Relaxed surfaces of CsAg5Se3 (P42/mnm)

Miller indices refer to the conventional cell with roughly a = 14.1 Å, c = 4.4 Å. A slab's termination, or an adsorbate's site, needn't be the most stable one. Unless it was free, the lattice is the bulk crystal's, which may come from another functional.

A (111) slab (60 Ag, 12 Cs and 36 Se atoms), relaxed in r2SCAN with the first 43 atoms held:
108
Lattice="14.8496 0 0 1.3052 14.7921 0 0 0 28.254" pbc="T T F"
Cs 10.709 9.806 11.901
Se 2.801 2.565 12.002
Se 14.571 5.774 11.956
Se 7.033 14.007 11.956
Ag 7.208 6.6 12.221
Ag 10.127 3.743 12.319
Ag 4.619 9.759 12.319
Se 13.152 1.332 12.584
Se 2.483 12.984 12.584
Ag 14.633 8.592 12.812
Ag 9.845 13.821 12.812
Se 10.021 6.289 13.039
Se 7.146 9.429 13.039
Ag 13.046 3.878 13.304
Ag 5.01 12.655 13.304
Ag 1.115 1.021 13.402
Se 5.522 5.056 13.622
Se 8.602 1.847 13.667
Se 2.596 8.407 13.667
Cs 13.769 12.608 13.722
Ag 12.676 6.653 14.007
Ag 7.742 12.042 14.007
Ag 8.006 4.565 14.28
Ag 5.251 7.574 14.28
Ag 11.129 1.731 14.451
Ag 2.702 10.934 14.451
Cs 5.039 1.542 14.827
Cs 1.979 4.884 14.827
Se 12.947 9.123 14.827
Se 10.226 12.095 14.827
Ag 10.738 4.696 15.203
Ag 5.621 10.284 15.203
Ag 13.861 1.861 15.374
Ag 3.072 13.644 15.374
Ag 15.431 9.176 15.647
Ag 10.497 14.565 15.647
Cs 9.404 8.611 15.932
Se 1.496 1.37 16.033
Se 13.265 4.579 15.987
Se 5.727 12.811 15.987
Ag 5.903 5.405 16.252
Ag 8.822 2.548 16.35
Ag 3.314 8.564 16.35
Ag 1.272 1.165 8.413
Se 14.02 2.602 8.363
Se 11.772 7.305 8.446
Ag 9.936 9.098 8.368
Se 8.311 11.084 8.446
Se 3.824 13.737 8.363
Ag 11.403 4.77 8.559
Ag 5.754 10.939 8.559
Ag 9.774 0.71 9.45
Ag 9.451 6.576 9.495
Ag 7.381 8.837 9.495
Ag 1.566 9.673 9.45
Cs 14.894 13.638 9.454
Se 9.709 3.185 9.594
Se 4.026 9.391 9.594
Ag 14.097 4.748 9.69
Se 6.953 6.367 9.656
Ag 5.969 13.625 9.69
Ag 13.722 7.67 10.21
Ag 8.846 12.995 10.21
Ag 12.174 2.613 10.439
Ag 3.673 11.897 10.439
Se 14.216 10.205 10.521
Se 11.415 13.264 10.521
Ag 2.58 0.337 10.753
Ag 0.562 2.541 10.753
Cs 6.35 2.845 10.761
Cs 3.392 6.075 10.761
Ag 11.817 5.84 11.207
Ag 6.856 11.258 11.207
Ag 10.689 0.602 11.994
Ag 1.539 10.595 11.994
Se 11.801 0.18 16.655
Ag 12.818 7.146 16.745
Se 1.217 11.74 16.655
Ag 8.245 12.141 16.745
Se 8.626 5.156 17.006
Se 5.894 8.14 17.006
Ag 11.83 2.919 17.407
Ag 3.948 11.528 17.407
Se 4.154 3.804 17.726
Ag 0.255 0.233 17.888
Cs 12.562 11.503 17.989
Ag 6.582 3.157 18.068
Ag 3.723 6.279 18.068
Ag 9.9 0.769 18.237
Ag 1.636 9.794 18.237
Ag 9.569 3.725 18.922
Ag 4.552 9.205 18.922
Ag 14.369 7.797 19.04
Se 11.885 8.074 18.995
Se 9.088 11.129 18.995
Ag 9.03 13.628 19.04
Cs 3.882 0.272 19.217
Cs 0.612 3.843 19.217
Ag 12.723 1.05 19.314
Ag 11.895 5.594 19.252
Ag 6.618 11.358 19.252
Ag 2.165 12.581 19.314
Se 7.748 1.296 19.404
Se 1.972 7.604 19.404
Cs 8.366 7.66 19.917
Se 11.717 3.29 20.218
Se 4.307 11.383 20.218
Se 16.017 14.666 20.35

A (100) slab (20 Ag, 4 Cs and 12 Se atoms), relaxed in r2SCAN with the first 16 atoms held:
36
Lattice="4.4025 0 0 0 14.1819 0 0 0 30.1527" pbc="T T F"
Se 0 8.73 12.635
Ag 0 11.675 12.57
Se 2.201 4.65 13.437
Cs 0 1.602 13.474
Ag 2.201 7.296 13.548
Se 2.201 12.757 13.652
Ag 2.201 10.156 13.935
Ag 0 5.563 14.872
Ag 0 8.619 15.281
Ag 2.201 4.026 16.217
Se 2.201 1.425 16.501
Ag 2.201 6.886 16.605
Se 2.201 9.532 16.716
Cs 0 12.58 16.678
Se 0 5.452 17.518
Ag 0 2.507 17.583
Ag 2.201 12.271 8.911
Se 0 5.535 9.393
Ag 0 14.036 9.448
Cs 2.201 8.443 9.593
Se 2.201 1.449 9.686
Ag 0 2.969 9.669
Se 0 11.347 9.677
Ag 2.201 4.665 10.573
Ag 2.201 13.709 11.355
Ag 0 6.027 11.979
Ag 0 8.155 18.173
Ag 2.201 0.473 18.798
Ag 2.201 9.517 19.58
Se 0 2.835 20.476
Ag 0 11.213 20.484
Se 2.201 12.733 20.466
Cs 2.201 5.739 20.56
Ag 0 0.146 20.705
Se 0 8.647 20.76
Ag 2.201 1.911 21.242

A (111) slab (60 Ag, 12 Cs and 36 Se atoms), relaxed in r2SCAN with the first 39 atoms held:
108
Lattice="14.8496 0 0 1.3052 14.7921 0 0 0 28.3755" pbc="T T F"
Ag 7.208 6.6 12.123
Ag 10.127 3.743 12.221
Ag 4.619 9.759 12.221
Se 13.152 1.332 12.486
Se 2.483 12.984 12.486
Ag 14.633 8.592 12.714
Ag 9.845 13.821 12.714
Se 10.021 6.289 12.942
Se 7.146 9.429 12.942
Ag 13.046 3.878 13.206
Ag 5.01 12.655 13.206
Ag 1.115 1.021 13.304
Se 5.522 5.056 13.524
Se 8.602 1.847 13.569
Se 2.596 8.407 13.569
Cs 13.769 12.608 13.624
Ag 12.676 6.653 13.909
Ag 7.742 12.042 13.909
Ag 8.006 4.565 14.182
Ag 5.251 7.574 14.182
Ag 11.129 1.731 14.353
Ag 2.702 10.934 14.353
Cs 5.039 1.542 14.729
Cs 1.979 4.884 14.729
Se 12.947 9.123 14.729
Se 10.226 12.095 14.729
Ag 10.738 4.696 15.106
Ag 5.621 10.284 15.106
Ag 13.861 1.861 15.276
Ag 3.072 13.644 15.276
Ag 15.431 9.176 15.549
Ag 10.497 14.565 15.549
Cs 9.404 8.611 15.834
Se 1.496 1.37 15.935
Se 13.265 4.579 15.889
Se 5.727 12.811 15.889
Ag 5.903 5.405 16.154
Ag 8.822 2.548 16.252
Ag 3.314 8.564 16.252
Se 12.108 6.954 8.243
Se 7.991 11.45 8.243
Ag 11.026 4.63 8.452
Ag 5.581 10.576 8.452
Se 14.232 2.515 8.57
Se 3.757 13.956 8.57
Ag 13.731 4.97 8.903
Ag 6.158 13.241 8.903
Cs 14.948 13.687 9.169
Ag 9.77 6.938 9.295
Ag 7.77 9.122 9.295
Ag 9.584 0.588 9.43
Ag 1.428 9.495 9.43
Ag 1.539 1.409 9.564
Se 9.508 3.047 9.636
Se 7.311 6.695 9.579
Se 3.871 9.204 9.636
Ag 13.862 7.625 10.105
Ag 8.814 13.138 10.105
Ag 12.123 2.61 10.182
Ag 3.666 11.847 10.182
Se 14.128 10.207 10.478
Se 11.409 13.176 10.478
Cs 6.2 2.771 10.658
Cs 3.306 5.933 10.658
Ag 15.075 3.347 11.043
Ag 4.659 14.723 11.043
Ag 11.887 5.774 11.079
Ag 6.797 11.334 11.079
Cs 10.687 9.785 11.651
Se 2.719 2.489 11.847
Ag 10.773 0.541 11.864
Ag 1.485 10.684 11.864
Se 14.608 5.826 11.99
Se 7.088 14.04 11.99
Se 11.702 0.218 16.634
Ag 12.899 7.181 16.631
Se 1.246 11.638 16.634
Ag 8.287 12.218 16.631
Se 8.573 5.149 17.084
Se 5.883 8.088 17.084
Ag 11.799 2.948 17.323
Ag 3.974 11.494 17.323
Ag 0.302 0.277 17.826
Cs 12.523 11.467 17.795
Se 4.327 3.962 18.014
Ag 9.791 0.745 18.218
Ag 1.603 9.687 18.218
Ag 6.695 2.959 18.274
Ag 3.536 6.409 18.274
Ag 6.295 5.764 18.738
Ag 9.525 3.649 18.929
Se 11.832 8.045 18.862
Ag 4.472 9.168 18.929
Se 9.054 11.079 18.862
Ag 11.853 5.563 19.146
Ag 14.291 7.768 19.067
Ag 6.584 11.318 19.146
Ag 8.994 13.552 19.067
Cs 3.847 0.187 19.217
Ag 12.7 0.994 19.179
Cs 0.524 3.815 19.217
Ag 2.106 12.563 19.179
Se 7.783 1.16 19.667
Se 1.839 7.651 19.667
Se 11.733 3.262 20.14
Se 4.28 11.401 20.14
Se 16.028 14.676 20.263
Cs 8.74 8.002 20.44

A (101) slab (60 Ag, 12 Cs and 36 Se atoms), relaxed in r2SCAN with the first 36 atoms held:
108
Lattice="14.1819 0 0 0 14.8496 0 0 0 28.3172" pbc="T T F"
Ag 10.156 0.868 12.395
Ag 11.117 8.293 12.395
Se 4.65 0.392 12.542
Ag 7.296 0.498 12.509
Se 12.757 0.597 12.479
Se 2.441 7.817 12.542
Ag 13.977 7.923 12.509
Se 8.516 8.022 12.479
Ag 8.232 5.538 13.25
Ag 13.041 12.963 13.25
Se 5.452 4.942 13.435
Ag 2.507 5.005 13.415
Se 1.639 12.367 13.435
Ag 4.584 12.429 13.415
Cs 12.58 4.14 13.684
Cs 8.693 11.565 13.684
Ag 8.619 2.806 14.098
Ag 12.654 10.231 14.098
Ag 5.563 2.415 14.219
Ag 1.528 9.84 14.219
Cs 1.602 1.081 14.634
Cs 5.489 8.505 14.634
Ag 11.675 0.216 14.902
Se 8.73 0.279 14.882
Ag 9.598 7.641 14.902
Se 12.542 7.704 14.882
Ag 1.141 7.108 15.067
Ag 5.95 14.532 15.067
Se 1.425 4.624 15.839
Ag 6.886 4.723 15.808
Se 9.532 4.829 15.775
Se 5.666 12.048 15.839
Ag 0.205 12.147 15.808
Se 11.741 12.254 15.775
Ag 4.026 4.353 15.923
Ag 3.065 11.777 15.923
Se 2.258 5.923 7.402
Se 4.833 13.347 7.402
Se 8.692 6.329 7.877
Se 12.581 13.754 7.877
Ag 5.15 0.77 8.451
Ag 1.941 8.195 8.451
Ag 0.041 6.133 8.589
Ag 7.05 13.558 8.589
Ag 11.034 6.467 8.661
Ag 10.239 13.892 8.661
Se 5.862 3.1 9.06
Se 1.229 10.525 9.06
Cs 12.475 2.725 9.312
Ag 8.416 4.18 9.265
Ag 2.346 4.283 9.289
Cs 8.798 10.15 9.312
Ag 12.857 11.604 9.265
Ag 4.745 11.708 9.289
Ag 7.717 1.361 9.814
Ag 13.556 8.786 9.814
Cs 5.166 6.716 10.017
Cs 1.925 14.141 10.017
Ag 8.851 6.686 10.415
Ag 12.421 14.111 10.415
Se 12.628 6.409 10.574
Se 8.645 13.834 10.574
Ag 4.107 2.614 10.912
Ag 2.984 10.039 10.912
Ag 1.181 5.901 11.171
Ag 5.91 13.326 11.171
Se 1.643 3.217 11.499
Se 9.519 3.372 11.533
Se 5.448 10.642 11.499
Se 11.754 10.796 11.533
Ag 6.81 3.401 11.74
Ag 0.281 10.826 11.74
Ag 7.372 1.82 16.577
Ag 13.901 9.245 16.577
Se 4.663 1.849 16.784
Se 12.539 2.004 16.818
Se 2.428 9.274 16.784
Se 8.734 9.429 16.818
Ag 8.272 6.745 17.146
Ag 13.001 14.169 17.146
Ag 10.075 2.607 17.405
Ag 11.198 10.032 17.405
Se 5.537 6.237 17.744
Se 1.554 13.662 17.744
Ag 1.761 5.959 17.902
Ag 5.33 13.384 17.902
Cs 12.257 5.929 18.301
Cs 9.016 13.354 18.301
Ag 6.465 3.86 18.503
Ag 0.626 11.285 18.503
Ag 11.836 0.938 19.029
Cs 1.707 2.496 19.005
Ag 9.437 8.363 19.029
Cs 5.384 9.921 19.005
Ag 5.766 1.041 19.052
Ag 1.325 8.466 19.052
Se 8.32 2.121 19.257
Se 12.953 9.546 19.257
Ag 3.943 6.179 19.656
Ag 7.131 6.512 19.728
Ag 3.148 13.604 19.656
Ag 14.141 13.937 19.728
Ag 9.032 4.451 19.866
Ag 12.241 11.876 19.866
Se 1.601 6.317 20.44
Se 5.49 13.741 20.44
Se 9.349 6.723 20.915
Se 11.924 14.148 20.915

A (001) slab (60 Ag, 12 Cs and 36 Se atoms), relaxed in r2SCAN with the first 36 atoms held:
108
Lattice="14.1819 0 0 0 14.1819 0 0 0 27.3863" pbc="T T F"
Ag 5.563 0.205 12.593
Cs 1.602 1.602 12.593
Se 8.73 2.441 12.593
Ag 11.675 2.507 12.593
Ag 5.95 3.065 12.593
Se 11.741 5.452 12.593
Ag 0.205 5.563 12.593
Se 5.666 5.666 12.593
Ag 3.065 5.95 12.593
Ag 11.117 8.232 12.593
Se 8.516 8.516 12.593
Ag 13.977 8.619 12.593
Se 2.441 8.73 12.593
Ag 8.232 11.117 12.593
Ag 2.507 11.675 12.593
Se 5.452 11.741 12.593
Cs 12.58 12.58 12.593
Ag 8.619 13.977 12.593
Ag 10.156 1.141 14.794
Se 12.757 1.425 14.794
Ag 7.296 1.528 14.794
Se 4.65 1.639 14.794
Ag 13.041 4.026 14.794
Se 1.639 4.65 14.794
Ag 4.584 4.584 14.794
Cs 8.693 5.489 14.794
Ag 12.654 6.886 14.794
Ag 1.528 7.296 14.794
Cs 5.489 8.693 14.794
Se 12.542 9.532 14.794
Ag 9.598 9.598 14.794
Ag 1.141 10.156 14.794
Se 9.532 12.542 14.794
Ag 6.886 12.654 14.794
Se 1.425 12.757 14.794
Ag 4.026 13.041 14.794
Se 5.192 5.192 7.742
Se 8.99 8.99 7.742
Se 8.774 2.096 7.849
Se 12.086 5.408 7.849
Se 2.096 8.774 7.849
Se 5.408 12.086 7.849
Ag 6.434 3.061 8.079
Ag 3.061 6.434 8.079
Ag 11.121 7.748 8.079
Ag 7.748 11.121 8.079
Cs 1.946 1.946 8.162
Cs 12.236 12.236 8.162
Ag 5.652 0.276 8.642
Ag 0.276 5.652 8.642
Ag 13.906 8.53 8.642
Ag 8.53 13.906 8.642
Ag 11.119 3.063 8.744
Ag 3.063 11.119 8.744
Cs 8.601 5.581 9.87
Cs 5.581 8.601 9.87
Se 12.768 1.414 10.154
Se 1.414 12.768 10.154
Ag 4.846 4.846 10.253
Ag 9.336 9.336 10.253
Ag 7.443 1.764 10.376
Ag 12.418 6.739 10.376
Ag 1.764 7.443 10.376
Ag 6.739 12.418 10.376
Se 4.664 1.753 10.506
Se 1.753 4.664 10.506
Se 12.429 9.518 10.506
Se 9.518 12.429 10.506
Ag 10.242 0.994 10.574
Ag 13.188 3.94 10.574
Ag 0.994 10.242 10.574
Ag 3.94 13.188 10.574
Ag 6.097 3.151 16.812
Ag 3.151 6.097 16.812
Ag 11.031 8.085 16.812
Ag 8.085 11.031 16.812
Se 8.844 2.427 16.88
Se 11.755 5.338 16.88
Se 2.427 8.844 16.88
Se 5.338 11.755 16.88
Ag 5.327 0.352 17.01
Ag 0.352 5.327 17.01
Ag 13.83 8.855 17.01
Ag 8.855 13.83 17.01
Ag 11.937 2.245 17.133
Ag 2.245 11.937 17.133
Se 5.677 5.677 17.233
Se 8.505 8.505 17.233
Cs 1.51 1.51 17.516
Cs 12.672 12.672 17.516
Ag 4.028 4.028 18.642
Ag 10.154 10.154 18.642
Ag 7.367 1.439 18.744
Ag 12.743 6.815 18.744
Ag 1.439 7.367 18.744
Ag 6.815 12.743 18.744
Cs 9.037 5.145 19.224
Cs 5.145 9.037 19.224
Ag 10.152 0.657 19.308
Ag 13.525 4.03 19.308
Ag 0.657 10.152 19.308
Ag 4.03 13.525 19.308
Se 4.995 1.683 19.537
Se 1.683 4.995 19.537
Se 12.499 9.187 19.537
Se 9.187 12.499 19.537
Se 12.283 1.899 19.645
Se 1.899 12.283 19.645
